Relaxed structures: Fd-3m MgAl2O4(110) on P-4m2 InGaP2(112) [zincblende (110)]

1 cell of MgAl2O4(110) on 1 of InGaP2(112), with [1-10] along [1-10]; the film is strained by −0.5% and −1.1% in the plane and +0.5% along its normal. The learned potential PET-MAD placed the film on the substrate, for up to three pairs of terminations. DFT then relaxed up to 6 Å on each side of the interface, with the rest of the substrate held and the rest of the film rigid, and the same atoms of each slab alone.

The interface (28 Al, 11 Ga, 11 In, 14 Mg, 56 O and 22 P atoms), relaxed in r2SCAN+rVV10:
142
Lattice="5.6352 0 0 0 8.0219 0 0 0 56" pbc="T T F"
P 4.179 1.657 7.06
P 3.953 5.893 7.215
In 5.257 3.819 7.723
Ga 5.234 7.747 7.789
In 2.818 1.778 9.236
Ga 2.808 5.791 9.312
P 1.402 7.706 9.279
P 1.413 3.874 9.457
P 4.22 5.732 11.259
P 4.183 1.892 11.409
Ga 5.616 3.798 11.38
In 5.619 7.838 11.385
P 1.409 3.742 13.275
Ga 2.818 1.822 13.36
In 2.818 5.833 13.36
P 1.409 7.925 13.445
P 4.226 1.762 15.28
In 0 3.854 15.365
Ga 0 7.865 15.365
P 4.226 5.945 15.45
P 1.409 7.805 17.286
In 2.818 1.875 17.37
Ga 2.818 5.886 17.37
P 1.409 3.966 17.455
P 4.226 5.826 19.291
Ga 0 3.906 19.376
In 0 7.917 19.376
P 4.226 1.987 19.461
P 1.409 3.846 21.296
Ga 2.818 1.927 21.381
In 2.818 5.938 21.381
P 1.409 0.007 21.466
P 4.204 1.844 23.32
In 5.606 3.944 23.357
Ga 0.007 7.964 23.385
P 4.226 6.056 23.473
P 1.398 7.875 25.331
In 2.798 1.965 25.43
P 1.417 4.074 25.408
Ga 2.845 5.966 25.423
Ga 5.483 4.141 27.15
In 5.348 7.836 27.205
P 3.907 5.822 27.52
P 4.192 2.118 27.565
O 0.838 3.899 28.794
O 0.762 0.346 29.161
Al 0.685 2.198 29.183
Mg 3.577 3.228 30.205
Mg 0.809 5.237 30.249
O 2.052 2.055 30.409
Al 2.095 0.14 30.541
O 5.119 2.075 30.527
O 2.279 6.415 30.482
O 4.965 6.416 30.51
Al 5.117 0.144 30.605
O 3.597 0.178 31.585
Al 3.608 6.183 31.709
O 0.807 0.381 31.815
Al 0.798 2.268 31.904
O 0.802 4.131 31.938
O 3.61 4.302 31.889
Mg 3.616 1.223 33.242
Al 2.213 4.253 33.23
Al 5.019 4.252 33.227
O 2.377 6.126 33.242
O 4.853 6.127 33.242
O 2.071 2.354 33.262
O 5.167 2.353 33.277
Mg 0.8 7.181 33.305
O 0.799 4.13 34.521
O 3.618 4.351 34.519
Al 0.8 2.235 34.674
Al 3.618 6.247 34.674
O 3.617 0.12 34.828
O 0.8 0.341 34.829
Al 2.209 0.229 36.106
Al 5.026 0.231 36.106
O 2.061 2.129 36.106
O 5.173 2.13 36.107
Mg 3.616 3.254 36.106
Mg 0.801 5.229 36.106
O 2.357 6.351 36.105
O 4.88 6.353 36.106
O 3.617 0.119 37.384
O 0.8 0.34 37.383
Al 0.8 2.236 37.538
Al 3.618 6.246 37.538
O 0.799 4.131 37.692
O 3.618 4.351 37.693
Mg 3.618 1.218 38.97
O 2.062 2.342 38.969
O 5.174 2.34 38.969
Al 2.208 4.241 38.97
Al 5.026 4.24 38.97
O 2.355 6.141 38.97
O 4.879 6.14 38.97
Mg 0.799 7.265 38.969
O 0.799 4.13 40.248
O 3.618 4.351 40.246
Al 0.8 2.235 40.401
Al 3.618 6.247 40.401
O 3.617 0.12 40.555
O 0.8 0.341 40.557
Al 2.209 0.229 41.833
Al 5.026 0.231 41.833
O 2.061 2.129 41.834
O 5.173 2.13 41.834
Mg 3.616 3.254 41.833
Mg 0.801 5.229 41.834
O 2.357 6.351 41.833
O 4.88 6.353 41.833
O 3.617 0.119 43.112
O 0.8 0.34 43.11
Al 0.8 2.236 43.265
Al 3.618 6.246 43.265
O 0.799 4.131 43.419
O 3.618 4.351 43.42
O 2.077 2.338 44.627
Mg 0.797 7.181 44.633
Mg 3.626 1.192 44.732
O 5.159 2.347 44.676
Al 5.021 4.249 44.714
Al 2.217 4.265 44.7
O 2.383 6.14 44.687
O 4.864 6.119 44.706
Al 0.82 2.244 45.977
O 0.81 4.105 46.002
O 3.619 4.316 46.018
O 0.72 0.371 46.131
Al 3.67 6.185 46.243
O 3.674 0.127 46.392
Al 2.096 0.101 47.334
O 2.136 1.956 47.29
O 2.305 6.388 47.431
Al 5.154 0.118 47.482
O 4.988 6.356 47.549
O 5.048 2.175 47.71
Mg 3.389 3.354 47.705
Mg 0.887 5.176 47.761
Al 0.945 2.212 48.63
O 0.879 0.41 48.756
O 1.628 3.759 48.969

The strained slab of Fd-3m MgAl2O4(110) alone (28 Al, 14 Mg and 56 O atoms), relaxed in r2SCAN+rVV10:
98
Lattice="5.6352 0 0 0 8.0219 0 0 0 33.6" pbc="T T F"
O 1.626 3.749 6.789
O 0.872 0.406 7.005
Al 0.95 2.203 7.133
Mg 0.881 5.168 7.99
O 5.068 2.175 8.092
Mg 3.387 3.352 8.053
O 4.984 6.345 8.218
Al 5.153 0.102 8.284
O 2.302 6.378 8.323
Al 2.092 0.09 8.424
O 2.139 1.949 8.473
O 3.67 0.118 9.37
Al 3.662 6.176 9.518
O 0.721 0.358 9.63
O 3.61 4.307 9.746
Al 0.8 2.239 9.772
O 0.802 4.103 9.762
Mg 3.612 1.189 11.032
O 2.063 2.333 11.131
O 5.149 2.341 11.087
Al 5.014 4.243 11.053
Al 2.208 4.256 11.064
O 2.376 6.134 11.074
O 4.857 6.114 11.057
Mg 0.789 7.176 11.136
O 0.791 4.125 12.349
O 3.609 4.346 12.348
Al 0.792 2.23 12.503
Al 3.609 6.241 12.503
O 3.608 0.115 12.657
O 0.792 0.335 12.658
Al 2.2 0.224 13.935
Al 5.018 0.225 13.935
O 2.053 2.123 13.935
O 5.164 2.125 13.935
Mg 3.608 3.249 13.934
Mg 0.792 5.224 13.935
O 2.348 6.346 13.934
O 4.872 6.348 13.934
O 3.608 0.114 15.213
O 0.792 0.335 15.211
Al 0.792 2.23 15.367
Al 3.609 6.241 15.367
O 0.791 4.125 15.521
O 3.609 4.346 15.522
Mg 3.61 1.213 16.799
O 2.054 2.337 16.798
O 5.166 2.335 16.798
Al 2.2 4.236 16.799
Al 5.018 4.235 16.799
O 2.347 6.136 16.799
O 4.87 6.135 16.799
Mg 0.79 7.26 16.798
O 0.791 4.125 18.077
O 3.609 4.346 18.075
Al 0.792 2.23 18.23
Al 3.609 6.241 18.23
O 3.608 0.115 18.384
O 0.792 0.335 18.385
Al 2.2 0.224 19.662
Al 5.018 0.225 19.662
O 2.053 2.123 19.662
O 5.164 2.125 19.663
Mg 3.608 3.249 19.662
Mg 0.792 5.224 19.662
O 2.348 6.346 19.661
O 4.872 6.348 19.662
O 3.608 0.114 20.94
O 0.792 0.335 20.939
Al 0.792 2.23 21.094
Al 3.609 6.241 21.094
O 0.791 4.125 21.248
O 3.609 4.346 21.249
O 2.069 2.333 22.456
O 5.151 2.342 22.505
Al 5.013 4.244 22.543
Al 2.209 4.26 22.529
O 2.375 6.135 22.515
O 4.856 6.114 22.535
Mg 0.788 7.176 22.462
Mg 3.618 1.187 22.561
Al 0.811 2.239 23.806
O 0.801 4.099 23.831
O 3.611 4.311 23.847
O 0.712 0.366 23.96
Al 3.661 6.18 24.072
O 3.665 0.122 24.221
O 2.128 1.95 25.119
Al 2.087 0.096 25.163
Al 5.145 0.113 25.311
O 2.296 6.383 25.26
O 4.98 6.351 25.378
O 5.039 2.17 25.539
Mg 3.38 3.349 25.533
Mg 0.878 5.171 25.59
Al 0.937 2.207 26.459
O 0.87 0.405 26.585
O 1.619 3.753 26.798
